Relaxed structures: P-4m2 AlInP2(100) [zincblende (110)] on I-42d SiO2(100)

3 cells of AlInP2(100) on 2 of SiO2(100), with [011] along [001]; the film is strained by +5.0% and −0.5% in the plane and −1.3% along its normal. The learned potential PET-MAD placed the film on the substrate, for up to three pairs of terminations. DFT then relaxed up to 6 Å on each side of the interface, with the rest of the substrate held and the rest of the film rigid, and the same atoms of each slab alone.

The interface (15 Al, 15 In, 64 O, 30 P and 32 Si atoms), relaxed in r2SCAN+rVV10:
156
Lattice="0 7.2981 0 -9.7713 0 0 0 0 51.84" pbc="T T F"
O -5.684 0.757 6.789
O -0.798 0.757 6.789
O -8.704 2.741 7.463
O -3.818 2.741 7.463
Si -5.054 1.635 7.847
Si -0.168 1.635 7.847
Si -7.601 3.279 8.427
Si -2.716 3.279 8.427
O -6.146 2.753 8.576
O -1.26 2.753 8.576
O -9.229 1.015 9.225
O -4.343 1.015 9.225
O -7.909 4.591 9.246
O -3.023 4.591 9.246
O -6.028 6.358 9.903
O -1.142 6.358 9.903
Si -9.73 0.046 10.411
Si -4.845 0.046 10.411
Si -7.282 5.525 10.456
Si -2.396 5.525 10.456
O -8.48 6.47 10.947
O -3.594 6.47 10.947
O -6.803 4.554 11.644
O -1.917 4.554 11.644
O -5.414 0.913 11.652
O -0.528 0.913 11.652
O -8.55 2.737 12.35
O -3.664 2.737 12.35
Si -4.886 1.825 12.877
Si 0 1.825 12.877
Si -7.329 3.649 12.877
Si -2.443 3.649 12.877
O -6.107 2.737 13.405
O -1.221 2.737 13.405
O -9.244 0.912 14.099
O -4.359 0.912 14.099
O -7.856 4.561 14.099
O -2.97 4.561 14.099
O -6.107 6.386 14.793
O -1.221 6.386 14.793
Si -4.886 0 15.32
Si 0 0 15.32
Si -7.329 5.474 15.32
Si -2.443 5.474 15.32
O -8.55 6.386 15.847
O -3.664 6.386 15.847
O -5.413 0.912 16.542
O -0.527 0.912 16.542
O -6.801 4.561 16.542
O -1.916 4.561 16.542
O -8.55 2.737 17.236
O -3.664 2.737 17.236
Si -4.886 1.825 17.763
Si 0 1.825 17.763
Si -7.329 3.649 17.763
Si -2.443 3.649 17.763
O -6.107 2.737 18.29
O -1.221 2.737 18.29
O -9.244 0.912 18.984
O -4.359 0.912 18.984
O -7.856 4.561 18.984
O -2.97 4.561 18.984
O -6.107 6.386 19.679
O -1.221 6.386 19.679
Si -4.886 0 20.206
Si 0 0 20.206
Si -7.329 5.474 20.206
Si -2.443 5.474 20.206
O -8.546 6.387 20.745
O -3.667 6.377 20.724
O -0.582 0.874 21.44
O -6.762 4.529 21.386
O -1.95 4.522 21.402
O -5.317 0.906 21.472
O -8.518 2.626 21.872
O -3.634 2.723 22.415
Si -7.339 3.527 22.505
Si -9.759 1.857 22.575
Si -2.402 3.716 22.721
Si -4.876 1.759 22.775
O -6.155 2.665 23.161
O -1.121 2.843 23.163
O -8.025 4.36 23.7
O -9.19 1.059 23.856
O -2.8 4.79 23.861
O -4.517 0.82 24.047
O -6.211 6.199 24.409
O -1.527 7.02 24.652
Si -7.519 5.343 24.848
Si -0.024 0.203 25.096
Si -2.374 5.715 25.108
Si -5.259 7.275 25.239
O -8.772 6.255 25.251
O -3.864 6.234 25.801
O -7.108 4.506 26.185
O -1.475 4.95 26.193
P -9.575 1.239 27.033
P -3.567 2.966 26.983
Al -7.08 0.546 27.174
Al -1.316 3.494 27.208
Al -4.191 5.216 27.402
P -6.587 5.418 27.491
In -0.778 6.862 28.953
In -4.086 1.807 29.124
P -3.347 6.612 29.147
P -6.612 1.641 29.23
P -0.235 4.309 29.179
In -7.506 4.031 29.351
P -0.043 0.794 31.088
Al -0.927 3.097 31.128
P -3.296 3.176 31.134
Al -4.106 5.477 31.126
P -6.517 5.588 31.138
Al -7.431 0.558 31.165
P -6.668 1.754 33.105
In -4.128 1.811 33.104
In -7.385 4.244 33.104
P -0.154 4.186 33.105
P -3.411 6.619 33.105
In -0.87 6.677 33.104
Al -7.404 0.613 35.078
P -0.017 0.751 35.078
Al -0.89 3.045 35.078
P -3.274 3.184 35.078
Al -4.147 5.478 35.078
P -6.531 5.617 35.078
P -6.668 1.754 37.05
In -4.128 1.811 37.05
In -7.385 4.244 37.05
P -0.154 4.186 37.05
P -3.411 6.619 37.05
In -0.87 6.677 37.05
Al -7.404 0.613 39.023
P -0.017 0.751 39.023
Al -0.89 3.045 39.023
P -3.274 3.184 39.023
Al -4.147 5.478 39.023
P -6.531 5.617 39.023
P -6.677 1.72 41.006
In -4.126 1.793 40.965
In -7.383 4.225 40.965
P -0.163 4.152 41.006
P -3.42 6.585 41.006
In -0.869 6.658 40.965
Al -7.422 0.593 43.022
P -0.032 0.735 42.995
Al -0.908 3.026 43.022
P -3.289 3.167 42.995
Al -4.165 5.459 43.022
P -6.546 5.6 42.995
In -4.344 1.443 44.489
In -7.601 3.875 44.489
In -1.087 6.308 44.489
P -6.755 1.6 45.062
P -0.241 4.033 45.062
P -3.498 6.465 45.062

The strained slab of P-4m2 AlInP2(100) [zincblende (110)] alone (15 Al, 15 In and 30 P atoms), relaxed in r2SCAN+rVV10:
60
Lattice="0 7.2981 0 -9.7713 0 0 0 0 32" pbc="T T F"
P -0.087 0.698 6.966
P -3.345 3.131 6.965
P -6.601 5.564 6.966
Al -7.629 0.313 7.611
Al -1.116 2.744 7.612
Al -4.372 5.177 7.612
In -4.134 1.826 9.032
In -7.391 4.259 9.032
In -0.877 6.69 9.033
P -6.664 1.776 9.175
P -0.15 4.208 9.176
P -3.408 6.64 9.175
Al -7.422 0.604 11.13
P -0.041 0.739 11.082
Al -0.908 3.036 11.131
P -3.299 3.172 11.083
Al -4.166 5.469 11.132
P -6.557 5.604 11.083
P -6.676 1.758 13.078
In -4.136 1.815 13.078
In -7.393 4.248 13.078
P -0.162 4.19 13.078
P -3.419 6.623 13.078
In -0.879 6.681 13.078
Al -7.413 0.617 15.051
P -0.025 0.755 15.051
Al -0.898 3.049 15.051
P -3.282 3.188 15.051
Al -4.156 5.482 15.051
P -6.539 5.621 15.051
P -6.676 1.758 17.024
In -4.136 1.815 17.023
In -7.393 4.248 17.023
P -0.162 4.19 17.024
P -3.419 6.623 17.024
In -0.879 6.681 17.023
Al -7.413 0.617 18.997
P -0.025 0.755 18.997
Al -0.898 3.049 18.997
P -3.282 3.188 18.997
Al -4.156 5.482 18.997
P -6.539 5.621 18.997
In -4.135 1.797 20.939
In -7.392 4.229 20.939
In -0.878 6.662 20.939
P -6.686 1.724 20.98
P -0.172 4.156 20.98
P -3.429 6.589 20.98
Al -7.431 0.597 22.995
P -0.04 0.739 22.968
Al -0.917 3.03 22.995
P -3.297 3.171 22.968
Al -4.174 5.463 22.995
P -6.554 5.604 22.968
In -4.353 1.446 24.462
In -7.61 3.879 24.462
In -1.095 6.312 24.462
P -6.763 1.604 25.035
P -0.249 4.037 25.035
P -3.506 6.469 25.035

The interface (15 Al, 15 In, 64 O, 30 P and 32 Si atoms), relaxed in r2SCAN+rVV10:
156
Lattice="0 7.2981 0 -9.7713 0 0 0 0 51.84" pbc="T T F"
O -5.684 0.757 6.711
O -0.798 0.757 6.711
O -8.704 2.741 7.385
O -3.818 2.741 7.385
Si -5.054 1.635 7.769
Si -0.168 1.635 7.769
Si -7.601 3.279 8.348
Si -2.716 3.279 8.348
O -6.146 2.753 8.498
O -1.26 2.753 8.498
O -9.229 1.015 9.147
O -4.343 1.015 9.147
O -7.909 4.591 9.168
O -3.023 4.591 9.168
O -6.028 6.358 9.825
O -1.142 6.358 9.825
Si -9.73 0.046 10.333
Si -4.845 0.046 10.333
Si -7.282 5.525 10.378
Si -2.396 5.525 10.378
O -8.48 6.47 10.868
O -3.594 6.47 10.868
O -5.414 0.913 11.573
O -0.528 0.913 11.573
O -6.803 4.554 11.566
O -1.917 4.554 11.566
O -8.55 2.737 12.272
O -3.664 2.737 12.272
Si -4.886 1.825 12.799
Si 0 1.825 12.799
Si -7.329 3.649 12.799
Si -2.443 3.649 12.799
O -6.107 2.737 13.326
O -1.221 2.737 13.326
O -9.244 0.912 14.021
O -4.359 0.912 14.021
O -7.856 4.561 14.021
O -2.97 4.561 14.021
O -6.107 6.386 14.715
O -1.221 6.386 14.715
Si -4.886 0 15.242
Si 0 0 15.242
Si -7.329 5.474 15.242
Si -2.443 5.474 15.242
O -8.55 6.386 15.769
O -3.664 6.386 15.769
O -5.413 0.912 16.463
O -0.527 0.912 16.463
O -6.801 4.561 16.463
O -1.916 4.561 16.463
O -8.55 2.737 17.158
O -3.664 2.737 17.158
Si -4.886 1.825 17.685
Si 0 1.825 17.685
Si -7.329 3.649 17.685
Si -2.443 3.649 17.685
O -6.107 2.737 18.212
O -1.221 2.737 18.212
O -9.244 0.912 18.906
O -4.359 0.912 18.906
O -7.856 4.561 18.906
O -2.97 4.561 18.906
O -6.107 6.386 19.601
O -1.221 6.386 19.601
Si -4.886 0 20.128
Si 0 0 20.128
Si -7.329 5.474 20.128
Si -2.443 5.474 20.128
O -8.555 6.376 20.654
O -3.659 6.388 20.655
O -0.455 0.947 21.347
O -6.801 4.533 21.317
O -1.92 4.537 21.329
O -5.433 0.842 21.404
O -3.543 2.507 21.859
O -8.421 2.674 22.268
Si -2.422 3.502 22.455
Si -9.714 1.786 22.629
Si -4.824 1.798 22.56
Si -7.225 3.698 22.628
O -1.151 2.747 23.068
O -5.933 2.848 23.079
O -3.123 4.238 23.699
O -7.662 4.731 23.782
O -9.414 0.801 23.865
O -4.319 1.023 23.892
O -1.44 6.199 24.287
O -6.445 6.998 24.554
Si -2.664 5.275 24.823
Si -7.362 5.733 25.018
Si -0.374 7.226 25.023
Si -4.949 0.089 25.071
O -4 6.086 25.171
O -8.856 6.276 25.54
O -2.188 4.496 26.179
O -6.686 5.045 26.282
In -1.984 0.7 27.021
P -4.665 0.942 27.114
P -8.427 2.589 27.089
In -6.026 3.195 27.275
In -8.913 5.01 27.548
P -1.682 5.374 27.523
Al -5.59 6.781 29.01
P -4.828 4.464 29.115
P -7.991 6.785 29.126
Al -8.908 1.76 29.193
P -1.519 1.919 29.196
Al -2.479 4.144 29.324
P -4.936 0.539 31.084
In -2.406 0.549 31.139
P -8.169 2.928 31.148
In -5.643 3.043 31.112
In -8.831 5.428 31.136
P -1.626 5.381 31.169
Al -8.913 1.815 33.103
P -1.526 1.953 33.103
Al -2.399 4.247 33.103
P -4.783 4.386 33.103
Al -5.656 6.68 33.103
P -8.04 6.819 33.103
P -4.92 0.523 35.076
In -2.38 0.581 35.076
P -8.177 2.956 35.076
In -5.637 3.013 35.076
In -8.894 5.446 35.076
P -1.663 5.388 35.076
Al -8.913 1.815 37.049
P -1.526 1.953 37.049
Al -2.399 4.247 37.049
P -4.783 4.386 37.049
Al -5.656 6.68 37.049
P -8.04 6.819 37.049
P -4.92 0.523 39.022
In -2.38 0.581 39.022
P -8.177 2.956 39.022
In -5.637 3.013 39.022
In -8.894 5.446 39.022
P -1.663 5.388 39.022
Al -8.921 1.801 40.969
P -1.542 1.935 41.02
Al -2.407 4.234 40.969
P -4.799 4.368 41.02
Al -5.665 6.666 40.969
P -8.056 6.8 41.02
P -4.909 0.538 42.929
P -8.167 2.97 42.929
P -1.652 5.403 42.929
In -2.378 0.59 43.07
In -5.636 3.023 43.07
In -8.893 5.455 43.07
Al -9.135 1.506 44.492
Al -2.621 3.939 44.492
Al -5.878 6.371 44.492
P -1.594 1.89 45.139
P -4.851 4.323 45.139
P -8.108 6.756 45.139

The strained slab of P-4m2 AlInP2(100) [zincblende (110)] alone (15 Al, 15 In and 30 P atoms), relaxed in r2SCAN+rVV10:
60
Lattice="0 7.2981 0 -9.7713 0 0 0 0 32" pbc="T T F"
P -5.007 0.383 6.965
P -8.264 2.816 6.965
P -1.75 5.248 6.964
In -2.592 0.233 7.525
In -5.849 2.666 7.525
In -9.106 5.099 7.524
Al -8.923 1.818 9.002
P -1.54 1.954 9.03
Al -2.409 4.251 9.002
P -4.798 4.387 9.03
Al -5.666 6.683 9.002
P -8.055 6.82 9.03
P -4.933 0.498 11.022
In -2.384 0.57 11.044
P -8.19 2.931 11.022
In -5.641 3.003 11.044
In -8.898 5.436 11.044
P -1.675 5.363 11.022
Al -8.921 1.817 13.002
P -1.533 1.956 13.002
Al -2.407 4.25 13.002
P -4.79 4.389 13.002
Al -5.664 6.683 13.002
P -8.047 6.821 13.002
P -4.928 0.526 14.975
In -2.387 0.583 14.975
P -8.185 2.958 14.975
In -5.644 3.016 14.975
In -8.901 5.449 14.975
P -1.67 5.391 14.975
Al -8.921 1.817 16.948
P -1.533 1.956 16.948
Al -2.407 4.25 16.948
P -4.79 4.389 16.948
Al -5.664 6.683 16.948
P -8.047 6.821 16.948
P -4.928 0.526 18.921
In -2.387 0.583 18.921
P -8.185 2.958 18.921
In -5.644 3.016 18.921
In -8.901 5.449 18.921
P -1.67 5.391 18.921
Al -8.929 1.804 20.868
P -1.549 1.938 20.919
Al -2.415 4.236 20.868
P -4.806 4.37 20.919
Al -5.672 6.669 20.868
P -8.063 6.803 20.919
P -4.917 0.54 22.828
P -8.174 2.973 22.828
P -1.66 5.406 22.828
In -2.386 0.593 22.969
In -5.643 3.025 22.969
In -8.9 5.458 22.969
Al -9.142 1.509 24.391
Al -2.628 3.941 24.391
Al -5.885 6.374 24.391
P -1.601 1.893 25.037
P -4.858 4.326 25.037
P -8.116 6.758 25.037
